Relaxed crystal structures

Ba2Hf7O16 (R-3), relaxed in r2SCAN+rVV10:
{"group": "R-3", "cell": {"a": 6.419, "c": 26.965}, "sites": [["Ba", "6c", 0, 0, 0.3339], ["Hf", "3a", 0, 0, 0], ["Hf", "18f", 0.003, 0.3675, 0.8835], ["O", "6c", 0, 0, 0.2339], ["O", "6c", 0, 0, 0.4326], ["O", "18f", 0.0052, 0.2679, 0.955], ["O", "18f", 0.0122, 0.2847, 0.1372]]}

HfO2 (P21/c), relaxed in r2SCAN+rVV10:
{"group": "P2_1/c", "cell": {"a": 5.09, "b": 5.184, "c": 5.26, "beta": 99.27}, "sites": [["Hf", "4e", 0.2233, 0.0414, 0.2917], ["O", "4e", 0.0535, 0.7414, 0.5194], ["O", "4e", 0.426, 0.1585, 0.6627]]}

CaHf(BO3)2 (R-3), relaxed in r2SCAN+rVV10:
{"group": "R-3", "cell": {"a": 4.916, "c": 15.938}, "sites": [["Ca", "3a", 0, 0, 0], ["Hf", "3b", 0, 0, 0.5], ["B", "6c", 0, 0, 0.2434], ["O", "18f", 0.0381, 0.4055, 0.9105]]}

Ba2HfO4 (Pbam), relaxed in r2SCAN+rVV10:
{"group": "Pbam", "cell": {"a": 6.418, "b": 10.628, "c": 3.41}, "sites": [["Ba", "4g", 0.0614, 0.3234, 0], ["Hf", "2b", 0, 0, 0.5], ["O", "4g", 0.1965, 0.0483, 0], ["O", "4h", 0.1284, 0.823, 0.5]]}
